Relaxed structures: Ca2MgPd2

Biaxial strain was applied to Ca2MgPd2 in the (001) plane. Positive strain is tensile. Indices refer to the conventional cell of the ordered crystal (Immm). The atoms and the rest of the lattice relaxed, so that the only stress is the imposed one.

Ca2MgPd2 (Immm), relaxed in mBEEF (VASP):
{"group": "Immm", "cell": {"a": 4.301, "b": 5.93, "c": 9.071}, "sites": [["Ca", "4i", 0, 0, 0.3027], ["Mg", "2b", 0, 0.5, 0.5], ["Pd", "4g", 0, 0.2631, 0]]}

Ca2MgPd2 (Immm), relaxed in HSEsol (our DFT code):
{"group": "Immm", "cell": {"a": 4.29, "b": 5.876, "c": 8.837}, "sites": [["Ca", "4i", 0, 0, 0.3006], ["Mg", "2b", 0, 0.5, 0.5], ["Pd", "4g", 0, 0.2633, 0]]}

Ca2MgPd2 (Immm), relaxed in LDA (SIESTA):
{"group": "Immm", "cell": {"a": 4.257, "b": 5.745, "c": 8.612}, "sites": [["Ca", "4i", 0, 0, 0.2995], ["Mg", "2b", 0, 0.5, 0.5], ["Pd", "4g", 0, 0.2665, 0]]}

Ca2MgPd2 (Immm), +0.8% biaxial strain in the (001) plane, relaxed in r2SCAN (our DFT code):
{"group": "Immm", "cell": {"a": 4.344, "b": 5.952, "c": 8.832}, "sites": [["Ca", "4i", 0, 0, 0.3005], ["Mg", "2b", 0, 0.5, 0.5], ["Pd", "4g", 0, 0.2649, 0]]}

Ca2MgPd2 (Immm), +0.8% biaxial strain in the (001) plane, relaxed in PBEsol (our DFT code):
{"group": "Immm", "cell": {"a": 4.338, "b": 5.875, "c": 8.727}, "sites": [["Ca", "4i", 0, 0, 0.3002], ["Mg", "2b", 0, 0.5, 0.5], ["Pd", "4g", 0, 0.2652, 0]]}

Ca2MgPd2 (Immm), +0.8% biaxial strain in the (001) plane, relaxed in r2SCAN+D3(BJ)-ATM (our DFT code):
{"group": "Immm", "cell": {"a": 4.329, "b": 5.925, "c": 8.76}, "sites": [["Ca", "4i", 0, 0, 0.3004], ["Mg", "2b", 0, 0.5, 0.5], ["Pd", "4g", 0, 0.2647, 0]]}

Ca2MgPd2 (Immm), +0.8% biaxial strain in the (001) plane, relaxed in HSEsol (our DFT code):
{"group": "Immm", "cell": {"a": 4.323, "b": 5.924, "c": 8.771}, "sites": [["Ca", "4i", 0, 0, 0.3004], ["Mg", "2b", 0, 0.5, 0.5], ["Pd", "4g", 0, 0.2635, 0]]}

Ca2MgPd2 (Immm), +0.8% biaxial strain in the (001) plane, relaxed in LDA (SIESTA):
{"group": "Immm", "cell": {"a": 4.291, "b": 5.792, "c": 8.55}, "sites": [["Ca", "4i", 0, 0, 0.2994], ["Mg", "2b", 0, 0.5, 0.5], ["Pd", "4g", 0, 0.2669, 0]]}

Ca2MgPd2 (Immm), +1.6% biaxial strain in the (001) plane, relaxed in r2SCAN (our DFT code):
{"group": "Immm", "cell": {"a": 4.379, "b": 5.999, "c": 8.768}, "sites": [["Ca", "4i", 0, 0, 0.3003], ["Mg", "2b", 0, 0.5, 0.5], ["Pd", "4g", 0, 0.265, 0]]}

Ca2MgPd2 (Immm), +1.6% biaxial strain in the (001) plane, relaxed in PBEsol (our DFT code):
{"group": "Immm", "cell": {"a": 4.372, "b": 5.922, "c": 8.665}, "sites": [["Ca", "4i", 0, 0, 0.3], ["Mg", "2b", 0, 0.5, 0.5], ["Pd", "4g", 0, 0.2655, 0]]}

Ca2MgPd2 (Immm), +1.6% biaxial strain in the (001) plane, relaxed in r2SCAN+D3(BJ)-ATM (our DFT code):
{"group": "Immm", "cell": {"a": 4.364, "b": 5.972, "c": 8.698}, "sites": [["Ca", "4i", 0, 0, 0.3002], ["Mg", "2b", 0, 0.5, 0.5], ["Pd", "4g", 0, 0.2648, 0]]}

Ca2MgPd2 (Immm), +1.6% biaxial strain in the (001) plane, relaxed in HSEsol (our DFT code):
{"group": "Immm", "cell": {"a": 4.357, "b": 5.971, "c": 8.714}, "sites": [["Ca", "4i", 0, 0, 0.3002], ["Mg", "2b", 0, 0.5, 0.5], ["Pd", "4g", 0, 0.2637, 0]]}

Ca2MgPd2 (Immm), +1.6% biaxial strain in the (001) plane, relaxed in LDA (SIESTA):
{"group": "Immm", "cell": {"a": 4.326, "b": 5.838, "c": 8.488}, "sites": [["Ca", "4i", 0, 0, 0.2992], ["Mg", "2b", 0, 0.5, 0.5], ["Pd", "4g", 0, 0.2674, 0]]}

Ca2MgPd2 (Immm), +2.4% biaxial strain in the (001) plane, relaxed in r2SCAN (our DFT code):
{"group": "Immm", "cell": {"a": 4.413, "b": 6.046, "c": 8.709}, "sites": [["Ca", "4i", 0, 0, 0.3], ["Mg", "2b", 0, 0.5, 0.5], ["Pd", "4g", 0, 0.2652, 0]]}

Ca2MgPd2 (Immm), +2.4% biaxial strain in the (001) plane, relaxed in PBEsol (our DFT code):
{"group": "Immm", "cell": {"a": 4.407, "b": 5.968, "c": 8.607}, "sites": [["Ca", "4i", 0, 0, 0.2998], ["Mg", "2b", 0, 0.5, 0.5], ["Pd", "4g", 0, 0.2659, 0]]}

Ca2MgPd2 (Immm), +2.4% biaxial strain in the (001) plane, relaxed in r2SCAN+D3(BJ)-ATM (our DFT code):
{"group": "Immm", "cell": {"a": 4.398, "b": 6.019, "c": 8.642}, "sites": [["Ca", "4i", 0, 0, 0.3], ["Mg", "2b", 0, 0.5, 0.5], ["Pd", "4g", 0, 0.2651, 0]]}

Ca2MgPd2 (Immm), +2.4% biaxial strain in the (001) plane, relaxed in mBEEF (VASP):
{"group": "Immm", "cell": {"a": 4.406, "b": 6.073, "c": 8.884}, "sites": [["Ca", "4i", 0, 0, 0.3003], ["Mg", "2b", 0, 0.5, 0.5], ["Pd", "4g", 0, 0.2634, 0]]}

Ca2MgPd2 (Immm), +2.4% biaxial strain in the (001) plane, relaxed in HSEsol (our DFT code):
{"group": "Immm", "cell": {"a": 4.391, "b": 6.018, "c": 8.663}, "sites": [["Ca", "4i", 0, 0, 0.3], ["Mg", "2b", 0, 0.5, 0.5], ["Pd", "4g", 0, 0.264, 0]]}

Ca2MgPd2 (Immm), +2.4% biaxial strain in the (001) plane, relaxed in HSE06 (our DFT code):
{"group": "Immm", "cell": {"a": 4.426, "b": 6.095, "c": 8.783}, "sites": [["Ca", "4i", 0, 0, 0.3001], ["Mg", "2b", 0, 0.5, 0.5], ["Pd", "4g", 0, 0.2632, 0]]}

Ca2MgPd2 (Immm), +2.4% biaxial strain in the (001) plane, relaxed in LDA (SIESTA):
{"group": "Immm", "cell": {"a": 4.36, "b": 5.884, "c": 8.43}, "sites": [["Ca", "4i", 0, 0, 0.299], ["Mg", "2b", 0, 0.5, 0.5], ["Pd", "4g", 0, 0.268, 0]]}

Ca2MgPd2 (Immm), +2.4% biaxial strain in the (001) plane, other dimensions held, relaxed in r2SCAN (our DFT code):
{"group": "Immm", "cell": {"a": 4.413, "b": 6.046, "c": 8.896}, "sites": [["Ca", "4i", 0, 0, 0.3006], ["Mg", "2b", 0, 0.5, 0.5], ["Pd", "4g", 0, 0.2649, 0]]}

Ca2MgPd2 (Immm), +2.4% biaxial strain in the (001) plane, other dimensions held, relaxed in PBEsol (our DFT code):
{"group": "Immm", "cell": {"a": 4.407, "b": 5.968, "c": 8.79}, "sites": [["Ca", "4i", 0, 0, 0.3002], ["Mg", "2b", 0, 0.5, 0.5], ["Pd", "4g", 0, 0.2655, 0]]}

Ca2MgPd2 (Immm), +2.4% biaxial strain in the (001) plane, other dimensions held, relaxed in r2SCAN+D3(BJ)-ATM (our DFT code):
{"group": "Immm", "cell": {"a": 4.398, "b": 6.019, "c": 8.826}, "sites": [["Ca", "4i", 0, 0, 0.3005], ["Mg", "2b", 0, 0.5, 0.5], ["Pd", "4g", 0, 0.2648, 0]]}

Ca2MgPd2 (Immm), +2.4% biaxial strain in the (001) plane, other dimensions held, relaxed in HSEsol (our DFT code):
{"group": "Immm", "cell": {"a": 4.391, "b": 6.018, "c": 8.838}, "sites": [["Ca", "4i", 0, 0, 0.3006], ["Mg", "2b", 0, 0.5, 0.5], ["Pd", "4g", 0, 0.2634, 0]]}

Ca2MgPd2 (Immm), +2.4% biaxial strain in the (001) plane, other dimensions held, relaxed in LDA (SIESTA):
{"group": "Immm", "cell": {"a": 4.36, "b": 5.884, "c": 8.612}, "sites": [["Ca", "4i", 0, 0, 0.2993], ["Mg", "2b", 0, 0.5, 0.5], ["Pd", "4g", 0, 0.2677, 0]]}
